Relaxed structures: P63/mmc NiAs(10-10) on Pnma Ni2Si(001)

1 cell of NiAs(10-10) on 1 of Ni2Si(001), with [1-210] along [010]; the film is strained by +2.9% and −1.7% in the plane and −0.5% along its normal. The learned potential PET-MAD placed the film on the substrate, for up to three pairs of terminations. DFT then relaxed up to 6 Å on each side of the interface, with the rest of the substrate held and the rest of the film rigid, and the same atoms of each slab alone.

The interface (8 As, 24 Ni and 8 Si atoms), relaxed in r2SCAN+rVV10:
40
Lattice="3.698 0 0 0 4.9128 0 0 0 38.4" pbc="T T F"
Ni 0.925 1.605 6.662
Si 0.925 3.96 6.871
Ni 2.772 0.251 7.6
Ni 2.773 2.745 7.964
Si 0.926 1.534 8.83
Ni 0.924 4.099 9.17
Ni 2.775 0.856 10.002
Si 2.775 3.449 10.333
Ni 0.925 2.253 11.055
Ni 0.925 4.702 11.617
Si 2.774 1.026 12.264
Ni 2.774 3.296 12.644
Ni 0.925 1.616 13.481
Si 0.925 3.886 13.861
Ni 2.773 0.212 14.52
Ni 2.773 2.659 15.096
Si 0.924 1.445 15.79
Ni 0.924 4.093 16.128
Ni 2.773 0.864 17.034
Si 2.773 3.469 17.27
Ni 0.924 2.221 18.045
Ni 0.924 4.731 18.616
Si 2.772 0.977 19.438
Ni 2.773 3.24 19.456
As 0.923 3.498 20.751
Ni 2.773 4.722 21.622
Ni 2.771 2.208 21.719
As 0.923 0.996 22.658
As 2.772 3.467 23.757
Ni 0.923 4.711 24.734
Ni 0.922 2.254 24.771
As 2.772 1.042 25.756
As 0.923 3.498 26.828
Ni 2.77 2.276 27.827
Ni 2.775 4.721 27.826
As 0.923 1.042 28.771
As 2.769 3.498 30.008
Ni 0.922 2.237 30.772
Ni 0.921 4.756 30.771
As 2.77 1.039 31.788

The slab of Pnma Ni2Si(001) alone (16 Ni and 8 Si atoms), relaxed in r2SCAN+rVV10:
24
Lattice="3.698 0 0 0 4.9128 0 0 0 25.92" pbc="T T F"
Ni 0.925 1.605 6.558
Si 0.925 3.96 6.767
Ni 2.772 0.251 7.496
Ni 2.773 2.745 7.86
Si 0.926 1.534 8.726
Ni 0.924 4.099 9.066
Ni 2.775 0.856 9.898
Si 2.775 3.449 10.229
Ni 0.925 2.253 10.951
Ni 0.925 4.702 11.513
Si 2.774 1.026 12.16
Ni 2.774 3.296 12.54
Ni 0.925 1.616 13.377
Si 0.925 3.886 13.757
Ni 2.774 0.204 14.395
Ni 2.774 2.662 15.008
Si 0.924 1.45 15.679
Ni 0.924 4.071 16.046
Ni 2.773 0.824 16.85
Si 2.774 3.406 17.221
Ni 0.925 2.146 18.068
Ni 0.924 4.638 18.466
Si 2.773 0.938 19.152
Ni 2.774 3.264 19.389

The strained slab of P63/mmc NiAs(10-10) alone (8 As and 8 Ni atoms), relaxed in r2SCAN+rVV10:
16
Lattice="3.698 0 0 0 4.9128 0 0 0 24" pbc="T T F"
As 0.92 3.473 6.452
Ni 2.768 2.272 7.496
Ni 2.769 4.675 7.495
As 0.919 1.017 8.263
As 2.769 3.474 9.518
Ni 0.92 2.24 10.466
Ni 0.92 4.708 10.467
As 2.77 1.018 11.462
As 0.92 3.474 12.534
Ni 2.768 2.252 13.533
Ni 2.772 4.697 13.532
As 0.921 1.018 14.477
As 2.767 3.474 15.714
Ni 0.92 2.213 16.478
Ni 0.919 4.732 16.478
As 2.768 1.015 17.494

The interface (8 As, 24 Ni and 8 Si atoms), relaxed in r2SCAN+rVV10:
40
Lattice="3.698 0 0 0 4.9128 0 0 0 38.4" pbc="T T F"
Ni 0.923 4.707 6.728
Si 2.772 0.964 7.212
Ni 2.771 3.278 7.591
Ni 0.923 1.688 8.385
Si 0.924 3.917 8.811
Ni 2.771 0.258 9.5
Ni 2.772 2.707 10.052
Si 0.924 1.476 10.691
Ni 0.923 4.104 11.084
Ni 2.774 0.84 11.917
Si 2.774 3.483 12.297
Ni 0.925 2.246 12.944
Ni 0.925 4.702 13.552
Si 2.774 1.026 14.198
Ni 2.774 3.304 14.567
Ni 0.925 1.605 15.405
Si 0.925 3.877 15.821
Ni 2.774 0.19 16.443
Ni 2.775 2.639 16.983
Si 0.926 1.415 17.677
Ni 0.926 4.047 18.195
Ni 2.775 0.829 18.934
Si 2.776 3.168 19.19
Ni 0.927 2.272 20.122
As 0.927 4.793 20.588
Ni 2.776 1.035 21.647
Ni 2.777 3.462 21.673
As 0.927 2.252 22.665
As 2.777 4.736 23.686
Ni 0.928 1.036 24.722
Ni 0.928 3.506 24.707
As 2.777 2.275 25.724
As 0.928 4.731 26.796
Ni 2.78 1.041 27.794
Ni 2.775 3.509 27.794
As 0.928 2.275 28.738
As 2.774 4.731 29.976
Ni 0.927 1.076 30.739
Ni 0.927 3.47 30.74
As 2.775 2.272 31.755

The slab of Pnma Ni2Si(001) alone (16 Ni and 8 Si atoms), relaxed in r2SCAN+rVV10:
24
Lattice="3.698 0 0 0 4.9128 0 0 0 26.88" pbc="T T F"
Ni 0.923 4.707 6.922
Si 2.772 0.964 7.405
Ni 2.771 3.278 7.785
Ni 0.923 1.688 8.579
Si 0.924 3.917 9.005
Ni 2.771 0.258 9.694
Ni 2.772 2.707 10.246
Si 0.924 1.476 10.884
Ni 0.923 4.104 11.278
Ni 2.774 0.84 12.111
Si 2.774 3.483 12.491
Ni 0.925 2.246 13.137
Ni 0.925 4.702 13.745
Si 2.774 1.026 14.392
Ni 2.774 3.298 14.765
Ni 0.925 1.617 15.61
Si 0.925 3.882 16.013
Ni 2.774 0.224 16.639
Ni 2.774 2.693 17.212
Si 0.925 1.427 17.889
Ni 0.925 4.111 18.303
Ni 2.774 0.787 19.108
Si 2.774 3.413 19.519
Ni 0.925 2.222 19.963

The interface (8 As, 24 Ni and 8 Si atoms), relaxed in r2SCAN+rVV10:
40
Lattice="3.698 0 0 0 4.9128 0 0 0 38.4" pbc="T T F"
Ni 2.774 0.114 6.612
Ni 2.772 2.608 7.07
Si 0.924 1.34 7.386
Ni 0.924 4.005 7.931
Ni 2.773 0.775 8.865
Si 2.775 3.423 9.177
Ni 0.925 2.183 9.828
Ni 0.923 4.636 10.416
Si 2.774 0.968 11.094
Ni 2.773 3.257 11.458
Ni 0.925 1.616 12.288
Si 0.925 3.886 12.668
Ni 2.774 0.21 13.315
Ni 2.774 2.667 13.922
Si 0.925 1.417 14.561
Ni 0.925 4.046 14.957
Ni 2.774 0.813 15.754
Si 2.775 3.47 16.229
Ni 0.926 2.22 16.797
Ni 0.927 4.663 17.428
Si 2.776 1.017 17.998
Ni 2.777 3.333 18.628
Ni 0.928 1.627 19.233
Si 0.928 4.242 19.701
As 2.777 2.12 20.759
Ni 0.929 0.743 21.606
Ni 0.929 3.244 21.906
As 2.778 4.507 22.762
As 0.93 1.891 23.834
Ni 2.78 3.178 24.791
Ni 2.779 0.724 24.865
As 0.93 4.395 25.843
As 2.779 1.939 26.915
Ni 0.929 0.717 27.914
Ni 0.933 3.162 27.913
As 2.78 4.395 28.857
As 0.928 1.939 30.095
Ni 2.778 0.677 30.859
Ni 2.778 3.196 30.858
As 0.928 4.393 31.875

The slab of Pnma Ni2Si(001) alone (16 Ni and 8 Si atoms), relaxed in r2SCAN+rVV10:
24
Lattice="3.698 0 0 0 4.9128 0 0 0 25.92" pbc="T T F"
Ni 2.774 0.114 6.512
Ni 2.772 2.608 6.971
Si 0.924 1.34 7.286
Ni 0.924 4.005 7.831
Ni 2.773 0.775 8.765
Si 2.775 3.423 9.077
Ni 0.925 2.183 9.728
Ni 0.923 4.636 10.316
Si 2.774 0.968 10.994
Ni 2.773 3.257 11.358
Ni 0.925 1.616 12.188
Si 0.925 3.886 12.568
Ni 2.774 0.21 13.215
Ni 2.774 2.667 13.822
Si 0.925 1.425 14.478
Ni 0.925 4.072 14.835
Ni 2.774 0.85 15.715
Si 2.774 3.48 16.075
Ni 0.925 2.245 16.706
Ni 0.925 4.683 17.277
Si 2.774 0.929 18.042
Ni 2.774 3.22 18.367
Ni 0.925 1.586 19.133
Si 0.925 4.012 19.465
